Relaxed crystal structures

Al2BAs2O8(AsO4) (C2), relaxed in r2SCAN:
{"group": "C2", "cell": {"a": 8.056, "b": 5.051, "c": 10.938, "beta": 89.21}, "sites": [["B", "2a", 0, 0.4575, 0], ["Al", "4c", 0.7768, 0.7468, 0.3232], ["As", "2b", 0, 0.4383, 0.5], ["As", "4c", 0.7736, 0.7512, 0.8485], ["O", "4c", 0.8564, 0.2846, 0.0297], ["O", "4c", 0.9656, 0.6221, 0.375], ["O", "4c", 0.1879, 0.0548, 0.7439], ["O", "4c", 0.839, 0.2466, 0.5393], ["O", "4c", 0.9582, 0.6255, 0.8943], ["O", "4c", 0.1831, 0.0415, 0.2161]]}

Al3BAs4O16 (I-4), relaxed in r2SCAN:
{"group": "I-4", "cell": {"a": 6.936, "c": 14.69}, "sites": [["B", "2a", 0, 0, 0], ["Al", "2b", 0, 0, 0.5], ["Al", "2c", 0, 0.5, 0.25], ["Al", "2d", 0, 0.5, 0.75], ["As", "8g", 0.2389, 0.2256, 0.1175], ["O", "8g", 0.0412, 0.1735, 0.0545], ["O", "8g", 0.434, 0.2875, 0.0569], ["O", "8g", 0.1866, 0.4177, 0.1813], ["O", "8g", 0.2943, 0.036, 0.183]]}

GaAl3(AsO4)4 (I-4), relaxed in r2SCAN:
{"group": "I-4", "cell": {"a": 7.185, "c": 15.121}, "sites": [["Ga", "2a", 0, 0, 0], ["Al", "2b", 0, 0, 0.5], ["Al", "2c", 0, 0.5, 0.25], ["Al", "2d", 0, 0.5, 0.75], ["As", "8g", 0.2502, 0.2532, 0.1261], ["O", "8g", 0.0598, 0.2047, 0.0657], ["O", "8g", 0.4339, 0.3073, 0.0631], ["O", "8g", 0.197, 0.438, 0.1887], ["O", "8g", 0.3069, 0.0668, 0.1869]]}

Al2As2O7 (Cm), no spin, relaxed in r2SCAN:
{"group": "Cm", "cell": {"a": 7.301, "b": 5.736, "c": 5.739, "beta": 93.12}, "sites": [["Al", "2a", 0, 0, 0], ["Al", "2a", 0.0071, 0, 0.4984], ["As", "2a", 0.3866, 0, 0.7831], ["As", "2a", 0.577, 0, 0.2714], ["O", "2a", 0.2433, 0, 0.0008], ["O", "2a", 0.2511, 0, 0.5287], ["O", "2a", 0.6125, 0, 0.9755], ["O", "4b", 0.4472, 0.2988, 0.7423], ["O", "4b", 0.4649, 0.2939, 0.2507]]}

Al5Ge2O4(AsO4)5 (P1), relaxed in r2SCAN:
{"group": "P1", "cell": {"a": 8.62, "b": 5.074, "c": 11.26, "alpha": 89.99, "beta": 89.83, "gamma": 89.26}, "sites": [["Ge", "1a", 0, 0.4575, 0], ["Ge", "1a", 0.7253, 0.2907, 0.1727], ["Al", "1a", 0.5087, 0.9662, 0.0043], ["Al", "1a", 0.7813, 0.7918, 0.3279], ["Al", "1a", 0.233, 0.7729, 0.6635], ["Al", "1a", 0.2792, 0.265, 0.3298], ["Al", "1a", 0.7358, 0.2738, 0.6628], ["As", "1a", 0.0068, 0.4622, 0.4952], ["As", "1a", 0.511, 0.9578, 0.4988], ["As", "1a", 0.7773, 0.7771, 0.8308], ["As", "1a", 0.237, 0.7709, 0.1633], ["As", "1a", 0.2807, 0.2715, 0.8294], ["O", "1a", 0.8532, 0.2592, 0.0442], ["O", "1a", 0.1588, 0.263, 0.9507], ["O", "1a", 0.3527, 0.7607, 0.0443], ["O", "1a", 0.6602, 0.7653, 0.9481], ["O", "1a", 0.9583, 0.6548, 0.3809], ["O", "1a", 0.0585, 0.6497, 0.6118], ["O", "1a", 0.4551, 0.1406, 0.3822], ["O", "1a", 0.5584, 0.1545, 0.6134], ["O", "1a", 0.2014, 0.09, 0.7224], ["O", "1a", 0.8099, 0.114, 0.2863], ["O", "1a", 0.7091, 0.5911, 0.7212], ["O", "1a", 0.3036, 0.5837, 0.2738], ["O", "1a", 0.8649, 0.2685, 0.5441], ["O", "1a", 0.1553, 0.2672, 0.4531], ["O", "1a", 0.3659, 0.7675, 0.5464], ["O", "1a", 0.6597, 0.7669, 0.4566], ["O", "1a", 0.9557, 0.6609, 0.876], ["O", "1a", 0.0598, 0.6617, 0.1176], ["O", "1a", 0.4486, 0.147, 0.8766], ["O", "1a", 0.5529, 0.1682, 0.1197], ["O", "1a", 0.2036, 0.0759, 0.2128], ["O", "1a", 0.8095, 0.0804, 0.7807], ["O", "1a", 0.7076, 0.6178, 0.2094], ["O", "1a", 0.3026, 0.58, 0.7829]]}

Al4GeO2(AsO4)4 (P1), relaxed in r2SCAN:
{"group": "P1", "cell": {"a": 8.695, "b": 8.762, "c": 11.268, "alpha": 90.06, "beta": 89.96, "gamma": 120.48}, "sites": [["Ge", "1a", 0.486, 0.514, 0], ["Ge", "1a", 0.3617, 0.1789, 0.1643], ["Al", "1a", 0.1509, 0.8555, -0.0028], ["Al", "1a", 0.8128, 0.1825, -0.0009], ["Al", "1a", 0.4838, 0.9746, 0.3273], ["Al", "1a", 0.8144, 0.6385, 0.3287], ["Al", "1a", 0.1506, 0.3055, 0.3285], ["Al", "1a", 0.0245, 0.5175, 0.662], ["Al", "1a", 0.3602, 0.1845, 0.6612], ["Al", "1a", 0.6919, 0.8522, 0.6618], ["As", "1a", 0.1483, 0.8506, 0.4947], ["As", "1a", 0.4798, 0.5169, 0.4956], ["As", "1a", 0.8148, 0.182, 0.4962], ["As", "1a", 0.4781, 0.9711, 0.8286], ["As", "1a", 0.8177, 0.6429, 0.8282], ["As", "1a", 0.1487, 0.307, 0.8293], ["As", "1a", 0.0291, 0.5193, 0.1636], ["As", "1a", 0.6936, 0.8496, 0.1652], ["O", "1a", 0.2348, 0.0705, 0.0409], ["O", "1a", 0.5652, 0.735, 0.0438], ["O", "1a", 0.8999, 0.3986, 0.0495], ["O", "1a", 0.9275, 0.7606, 0.9472], ["O", "1a", 0.2685, 0.439, 0.9471], ["O", "1a", 0.5981, 0.0974, 0.9431], ["O", "1a", 0.2658, 0.839, 0.3811], ["O", "1a", 0.597, 0.5073, 0.3807], ["O", "1a", 0.9299, 0.1752, 0.3794], ["O", "1a", 0.1566, 0.7331, 0.61], ["O", "1a", 0.493, 0.4009, 0.6099], ["O", "1a", 0.831, 0.0679, 0.6109], ["O", "1a", 0.8269, 0.7726, 0.717], ["O", "1a", 0.1606, 0.4413, 0.7201], ["O", "1a", 0.492, 0.1029, 0.7162], ["O", "1a", 0.2326, 0.1757, 0.281], ["O", "1a", 0.5608, 0.8326, 0.2775], ["O", "1a", 0.8997, 0.5087, 0.2773], ["O", "1a", 0.2249, 0.057, 0.544], ["O", "1a", 0.5615, 0.7253, 0.5426], ["O", "1a", 0.8918, 0.3895, 0.5439], ["O", "1a", 0.9379, 0.7708, 0.4491], ["O", "1a", 0.2691, 0.4384, 0.4521], ["O", "1a", 0.6025, 0.0952, 0.454], ["O", "1a", 0.2677, 0.8387, 0.8737], ["O", "1a", 0.5999, 0.509, 0.8709], ["O", "1a", 0.942, 0.1783, 0.8795], ["O", "1a", 0.1579, 0.7268, 0.1148], ["O", "1a", 0.5068, 0.4037, 0.1177], ["O", "1a", 0.8227, 0.055, 0.1154], ["O", "1a", 0.821, 0.7677, 0.2068], ["O", "1a", 0.1599, 0.4428, 0.2102], ["O", "1a", 0.5023, 0.1053, 0.2087], ["O", "1a", 0.2305, 0.1825, 0.7824], ["O", "1a", 0.5578, 0.8433, 0.7809], ["O", "1a", 0.887, 0.5078, 0.7805]]}

Al4GeO2(AsO4)4 (Cmm2), relaxed in r2SCAN:
{"group": "Cmm2", "cell": {"a": 6.174, "b": 6.174, "c": 25.467}, "sites": [["Ge", "2a", 0, 0, 0], ["As", "2b", 0, 0.5, 0.0556], ["Al", "2a", 0, 0, 0.1102], ["Al", "2b", 0, 0.5, 0.1642], ["As", "2a", 0, 0, 0.2196], ["As", "2b", 0, 0.5, 0.2768], ["Al", "2a", 0, 0, 0.3329], ["Ge", "2b", 0, 0.5, 0.3891], ["As", "2a", 0, 0, 0.4447], ["Al", "2b", 0, 0.5, 0.4993], ["Al", "2a", 0, 0, 0.5534], ["As", "2b", 0, 0.5, 0.6086], ["As", "2a", 0, 0, 0.6663], ["Al", "2b", 0, 0.5, 0.721], ["Al", "2a", 0, 0, 0.7751], ["As", "2b", 0, 0.5, 0.8304], ["As", "2a", 0, 0, 0.8877], ["Al", "2b", 0, 0.5, 0.9437], ["O", "4d", 0.3075, 0, -0.0009], ["O", "4e", 0, 0.2001, 0.0539], ["O", "4d", 0.3068, 0, 0.1083], ["O", "4e", 0, 0.1922, 0.168], ["O", "4d", 0.3058, 0, 0.2226], ["O", "4e", 0, 0.1941, 0.2753], ["O", "4d", 0.3087, 0, 0.3299], ["O", "4e", 0, 0.1925, 0.3883], ["O", "4d", 0.2999, 0, 0.443], ["O", "4e", 0, 0.1932, 0.4974], ["O", "4d", 0.3077, 0, 0.5571], ["O", "4e", 0, 0.1942, 0.6118], ["O", "4d", 0.3053, 0, 0.6644], ["O", "4e", 0, 0.1923, 0.7193], ["O", "4d", 0.3078, 0, 0.7788], ["O", "4e", 0, 0.1942, 0.8335], ["O", "4d", 0.3059, 0, 0.8862], ["O", "4e", 0, 0.1913, 0.9408]]}
